Relaxed structures: amorphous Fe64Ni24Nb12

A learned potential made each cell by melting and quenching, and DFT then relaxed it at 0 K.

A cell of the glass, with its volume free (64 Fe, 12 Nb and 24 Ni atoms), relaxed in r2SCAN:
100
Lattice="10.7448 0 0 0 10.7448 0 0 0 10.7448" pbc="T T T"
Fe 7.863 8.51 0.011
Fe 10.673 0.47 0.233
Ni 8.295 0.184 0.35
Ni 10.139 9.024 0.346
Ni 7.735 4.488 0.421
Ni 9.521 6.563 0.428
Ni 0.676 2.814 0.525
Nb 1.51 5.27 0.496
Ni 6.129 6.41 0.717
Nb 2.163 9.441 0.918
Ni 5.922 0.183 1.035
Fe 3.313 7.16 0.984
Fe 4.285 4.978 1.173
Fe 9.792 4.283 1.5
Fe 3.708 0.888 1.562
Fe 5.303 2.701 1.557
Fe 0.477 7.312 1.84
Fe 7.878 2.401 1.906
Ni 1.358 1.058 2.085
Fe 2.483 3.318 2.109
Ni 6.608 8.552 2.116
Fe 9.642 0.792 2.369
Ni 6.462 4.639 2.411
Nb 8.169 6.525 2.443
Ni 8.859 9.133 2.358
Fe 4.474 9.402 2.609
Fe 0.372 9.688 2.812
Fe 2.536 5.649 2.853
Fe 0.158 2.882 3.202
Nb 5.039 6.874 3.159
Nb 7.119 0.07 3.253
Fe 2.211 7.919 3.313
Fe 0.078 5.476 3.361
Fe 4.38 3.988 3.602
Ni 8.57 4.167 3.582
Fe 2.631 10.346 3.578
Fe 4.771 1.093 3.839
Ni 2.635 1.993 3.997
Fe 6.464 2.844 3.964
Fe 10.108 7.854 3.996
Fe 8.828 1.909 4.269
Fe 0.567 0.795 4.495
Ni 1.954 4.152 4.561
Fe 6.451 5.337 4.736
Nb 7.413 8.177 4.756
Fe 9.354 10.122 4.8
Fe 8.982 5.988 5.035
Fe 3.72 5.804 5.13
Fe 3.577 8.418 5.172
Fe 1.092 9.121 5.229
Ni 5.398 9.899 5.217
Fe 10.391 3.977 5.432
Nb 1.029 6.502 5.57
Ni 2.984 0.35 5.739
Ni 6.632 1.363 5.75
Fe 4.309 2.85 5.807
Ni 5.502 7.295 6.106
Nb 7.864 3.611 6.191
Fe 9.572 1.279 6.435
Nb 1.398 2.349 6.42
Fe 9.455 8.164 6.424
Fe 7.406 10.19 6.702
Fe 2.461 4.596 6.9
Fe 7.461 6.3 7.001
Ni 0.523 10.464 6.954
Fe 4.851 0.512 7.275
Nb 5.241 4.913 7.317
Fe 9.747 5.688 7.318
Fe 3.281 6.878 7.263
Fe 2.746 9.347 7.274
Fe 0.761 8.097 7.744
Fe 10.001 3.344 7.828
Fe 5.017 8.884 7.79
Fe 6.065 2.427 7.996
Fe 2.542 0.935 8.102
Fe 3.723 3.005 8.263
Fe 7.279 8.336 8.271
Fe 8.21 1.511 8.36
Fe 1.181 5.843 8.446
Fe 7.76 4.048 8.724
Nb 9.327 9.97 8.687
Fe 0.16 1.347 8.764
Ni 9.553 7.411 8.934
Fe 1.405 3.462 9.032
Fe 5.279 6.731 9.023
Fe 6.525 10.567 9.225
Ni 3.362 5.293 9.308
Fe 2.973 7.882 9.344
Ni 1.226 9.862 9.29
Fe 3.753 10.186 9.478
Fe 7.595 6.236 9.572
Fe 9.961 4.838 9.714
Fe 4.739 1.492 9.904
Ni 5.544 4.227 9.933
Ni 0.86 7.501 10.189
Fe 2.206 1.158 10.433
Fe 6.922 2.185 10.399
Fe 9.273 2.51 10.382
Fe 3.284 3.226 10.663
Nb 5.236 8.681 10.682

A cell of the glass, with its volume free (64 Fe, 12 Nb and 24 Ni atoms), relaxed in r2SCAN:
100
Lattice="10.7555 0 0 0 10.7555 0 0 0 10.7555" pbc="T T T"
Fe 5.593 0.248 0.109
Ni 1.953 9.011 0.286
Fe 0.885 4.166 0.36
Ni 6.901 6.962 0.384
Fe 7.758 10.099 0.37
Fe 7.64 4.671 0.677
Ni 9.882 5.858 0.705
Fe 5.847 2.959 0.785
Fe 8.139 1.966 0.988
Fe 10.386 9.993 0.961
Fe 3.45 4.25 1.108
Fe 10.629 1.845 1.191
Ni 1.747 0.381 1.475
Fe 8.77 8.008 1.496
Nb 4.004 1.475 1.632
Ni 4.732 7.149 1.55
Fe 0.394 7.739 1.686
Ni 3.845 9.628 1.687
Fe 5.548 5.063 2.037
Ni 1.273 5.531 2.236
Fe 2.628 7.504 2.154
Fe 9.8 3.93 2.268
Nb 6.227 9.125 2.278
Ni 6.495 1.059 2.524
Ni 8.635 10.427 2.54
Fe 1.781 3.164 2.552
Fe 7.196 3.41 2.722
Fe 7.728 5.989 2.673
Ni 0.148 0.578 3.225
Fe 10.299 9.024 3.445
Fe 8.789 1.792 3.472
Fe 4.71 2.974 3.499
Nb 9.91 6.381 3.591
Fe 2.638 1.269 3.71
Ni 5.884 6.931 3.725
Nb 1.977 9.68 3.724
Nb 3.527 5.478 3.851
Fe 4.003 8.248 3.885
Fe 4.8 0.015 3.957
Fe 8.038 8.422 3.981
Fe 0.182 2.587 4.339
Fe 1.452 7.288 4.297
Fe 8.664 4.178 4.443
Fe 6.295 4.794 4.406
Fe 0.926 4.8 4.532
Fe 7.354 10.712 4.596
Fe 6.656 2.294 5.004
Fe 2.573 3.208 5.058
Fe 5.826 8.73 5.2
Fe 9.692 10.658 5.335
Fe 7.745 6.567 5.463
Fe 9.85 8.147 5.596
Ni 1.444 0.887 5.673
Fe 4.123 1.488 5.77
Fe 9.031 2.294 5.897
Fe 4.767 3.848 5.857
Fe 3.433 9.977 6.049
Fe 5.195 6.355 6.127
Ni 3.004 7.615 6.172
Ni 0.646 6.422 6.304
Ni 5.877 0.031 6.39
Ni 9.718 4.857 6.353
Fe 2.819 5.203 6.631
Fe 7.65 8.868 6.652
Nb 7.277 4.486 6.852
Nb 0.939 9.315 6.893
Nb 0.768 3.342 6.973
Fe 7.958 0.718 7.27
Ni 5.06 8.681 7.44
Ni 10.499 0.961 7.451
Fe 5.902 2.293 7.538
Fe 3.302 2.823 7.567
Fe 9.26 6.913 7.553
Fe 2.211 0.781 7.921
Fe 9.45 9.483 7.983
Fe 4.92 4.603 8.099
Fe 8.94 3.064 8.226
Fe 6.529 6.853 8.21
Fe 4.54 0.257 8.325
Fe 1.554 6.875 8.29
Fe 3.957 6.719 8.404
Fe 2.814 8.945 8.603
Fe 6.732 9.96 8.74
Fe 10.746 5.115 8.956
Fe 2.594 4.424 9.192
Ni 0.485 2.464 9.255
Ni 6.794 3.864 9.378
Ni 8.431 5.682 9.392
Ni 0.811 10.464 9.489
Ni 6.938 1.545 9.555
Fe 8.094 8.224 9.558
Nb 9.32 0.762 9.693
Fe 4.434 2.551 9.681
Nb 10.59 7.983 9.811
Nb 4.917 8.541 10.167
Fe 3.204 0.103 10.262
Fe 5.06 5.444 10.35
Ni 9.408 3.533 10.461
Nb 2.365 6.516 10.621
Fe 2.198 2.25 10.66

A cell of the glass, with its volume free (64 Fe, 12 Nb and 24 Ni atoms), relaxed in r2SCAN:
100
Lattice="10.7591 0 0 0 10.7591 0 0 0 10.7591" pbc="T T T"
Fe 7.936 0.082 0.061
Fe 5.478 0.008 0.235
Fe 3.183 9.541 0.278
Fe 1.518 5.336 0.731
Fe 3.697 6.932 0.662
Fe 9.597 8.642 0.692
Fe 0.438 1.941 0.816
Fe 6.366 2.532 0.763
Fe 8.711 2.271 0.861
Ni 8.118 4.744 1.144
Fe 3.913 4.24 1.198
Fe 9.945 6.124 1.248
Fe 1.314 7.627 1.296
Ni 2.902 1.401 1.383
Fe 5.56 8.614 1.403
Ni 9.713 0.156 1.649
Ni 7.583 7.007 2
Ni 10.256 3.779 2.063
Ni 6.03 4.395 2.126
Nb 1.313 10.089 2.076
Ni 7.932 9.345 2.426
Fe 4.344 10.491 2.433
Fe 6.677 0.594 2.539
Fe 5.198 6.504 2.573
Fe 3.447 8.288 2.599
Fe 4.804 2.25 2.777
Nb 2.064 3.36 2.845
Fe 2.869 5.946 2.804
Ni 10.057 7.741 2.888
Fe 7.887 3.452 3.067
Fe 0.654 5.721 3.211
Fe 0.464 1.4 3.357
Fe 8.812 1.377 3.359
Ni 9.029 5.559 3.494
Fe 9.902 9.854 3.784
Fe 2.82 0.987 3.877
Ni 4.475 4.439 3.914
Ni 1.465 8.121 3.891
Fe 5.823 8.664 3.93
Fe 6.649 5.508 4.24
Nb 10.21 3.522 4.547
Nb 8.247 7.683 4.601
Ni 3.489 9.444 4.574
Fe 5.203 0.404 4.684
Fe 7.644 10.45 4.853
Nb 6.793 2.506 5.048
Fe 2.134 4.766 5.034
Fe 1.133 10.439 5.013
Nb 3.879 6.787 5.069
Fe 3.793 2.63 5.256
Ni 9.813 0.866 5.48
Nb 0.067 6.611 5.57
Fe 1.377 2.134 5.866
Fe 8.344 4.916 5.92
Ni 6.393 6.931 6.146
Ni 9.951 9.162 6.14
Fe 5.435 4.585 6.245
Fe 2.003 8.615 6.203
Fe 3.224 0.262 6.346
Ni 7.591 9.059 6.747
Ni 6.317 0.454 6.843
Ni 0.519 4.403 6.765
Nb 4.975 8.964 6.769
Fe 9.643 2.64 6.875
Fe 2.312 6.41 7.153
Ni 4.936 2.213 7.315
Fe 8.934 7.091 7.38
Fe 7.356 3.1 7.468
Nb 2.994 3.966 7.52
Fe 8.563 0.391 7.555
Nb 0.541 10.749 7.661
Ni 0.505 8.042 7.921
Fe 7.048 5.475 7.982
Fe 4.6 6.483 7.977
Fe 2.608 1.559 8.075
Fe 9.403 4.712 8.216
Fe 2.68 9.336 8.438
Fe 6.808 7.67 8.526
Fe 4.51 0.088 8.656
Fe 0.577 2.674 8.686
Fe 5.413 4.023 8.835
Fe 1.096 5.168 8.926
Fe 9.179 9.045 8.916
Fe 6.716 9.96 8.859
Fe 6.638 1.59 9.224
Fe 9.064 2.139 9.191
Ni 2.306 7.292 9.587
Fe 3.466 5.181 9.734
Fe 4.799 8.45 9.658
Fe 7.641 3.947 9.832
Fe 10.663 6.934 9.878
Fe 8.404 6.464 10.023
Fe 10.235 0.243 10.068
Ni 1.883 0.62 10.065
Nb 4.211 2.251 10.072
Ni 0.858 9.149 10.107
Fe 10.17 4.186 10.432
Fe 2.026 3.261 10.472
Nb 5.951 5.947 10.655
Ni 7.316 8.533 10.728

A cell of the glass, with its volume free (64 Fe, 12 Nb and 24 Ni atoms), relaxed in r2SCAN:
100
Lattice="10.7385 0 0 0 10.7385 0 0 0 10.7385" pbc="T T T"
Ni 10.454 6.079 0.134
Fe 7.672 1.345 0.243
Ni 1.884 7.234 0.25
Ni 6.946 9.846 0.366
Fe 4.371 9.374 0.491
Fe 5.211 5.233 0.736
Ni 6.036 7.597 0.664
Fe 3.059 0.817 0.752
Fe 0.222 3.71 0.922
Fe 1.731 9.337 1.056
Fe 7.896 6.013 1.231
Nb 9.639 10.217 1.257
Fe 3.818 7.309 1.567
Fe 5.363 0.894 1.71
Ni 2.343 3.087 1.747
Fe 0.877 1.171 1.784
Fe 9.339 2.279 1.861
Fe 4.632 3.16 1.886
Fe 1.252 5.526 1.927
Nb 7.062 3.567 2.063
Fe 10.295 7.505 2.063
Fe 7.804 8.189 2.235
Fe 7.639 0.488 2.581
Fe 9.545 4.822 2.567
Fe 5.708 9.214 2.55
Fe 3.335 9.947 2.653
Ni 5.816 6.367 2.775
Fe 1.91 7.574 2.974
Nb 3.4 5.184 3.112
Ni 0.726 9.691 3.114
Ni 9.975 0.83 3.665
Ni 9.223 9.228 3.713
Ni 3.525 2.337 3.83
Nb 0.676 3.142 3.771
Fe 4.172 7.898 3.915
Fe 6.071 1.705 4.029
Fe 8.39 2.655 4.018
Fe 1.984 0.683 4.087
Ni 9.093 6.806 4.148
Fe 5.407 3.9 4.181
Fe 7.335 5.275 4.199
Fe 0.703 5.682 4.201
Nb 6.744 8.017 4.683
Fe 0.29 7.986 4.8
Ni 2.401 9.13 4.821
Nb 4.789 10.487 4.787
Fe 7.944 0.02 4.948
Fe 9.501 4.563 5.123
Fe 4.928 6.131 5.223
Fe 2.983 4.13 5.43
Fe 2.496 6.677 5.39
Nb 0.083 10.439 5.699
Ni 1.668 2.037 6.044
Fe 9.785 2.15 5.974
Fe 7.534 3.483 6.027
Ni 8.877 8.465 5.969
Ni 4.066 1.871 6.209
Fe 6.591 1.275 6.425
Fe 0.902 4.265 6.519
Ni 4.151 8.415 6.485
Fe 7.852 6.236 6.578
Fe 10.509 6.382 6.565
Ni 6.553 9.463 6.63
Fe 2.609 10.584 6.6
Nb 5.207 4.207 6.696
Ni 1.656 8.237 6.98
Fe 8.792 10.614 7.184
Fe 9.422 4.218 7.494
Fe 5.634 6.837 7.54
Fe 3.168 5.925 7.591
Fe 4.754 10.581 7.612
Fe 10.126 8.417 7.893
Fe 2.818 3.415 8.013
Fe 0.343 1.892 8.059
Ni 0.733 10.252 8.128
Fe 5.384 2.245 8.298
Ni 7.165 4.526 8.255
Fe 7.805 8.388 8.347
Nb 8.292 2.16 8.401
Fe 2.915 1.087 8.69
Fe 6.922 0.09 8.758
Fe 1.1 6.691 8.793
Fe 9.183 6.293 8.85
Fe 0.451 4.304 9.043
Fe 4.826 4.748 9.109
Fe 5.585 8.764 9.12
Nb 2.861 9.113 9.08
Fe 9.212 10.375 9.487
Fe 6.754 6.313 9.659
Ni 4.139 6.97 9.854
Ni 5.057 0.546 10.049
Fe 0.932 0.182 10.25
Fe 1.627 2.463 10.18
Ni 0.122 8.541 10.151
Fe 4.02 2.754 10.341
Fe 6.32 3.197 10.321
Ni 10.021 1.848 10.375
Nb 8.711 4.164 10.444
Nb 2.591 4.918 10.532
Fe 8.548 8.025 10.632
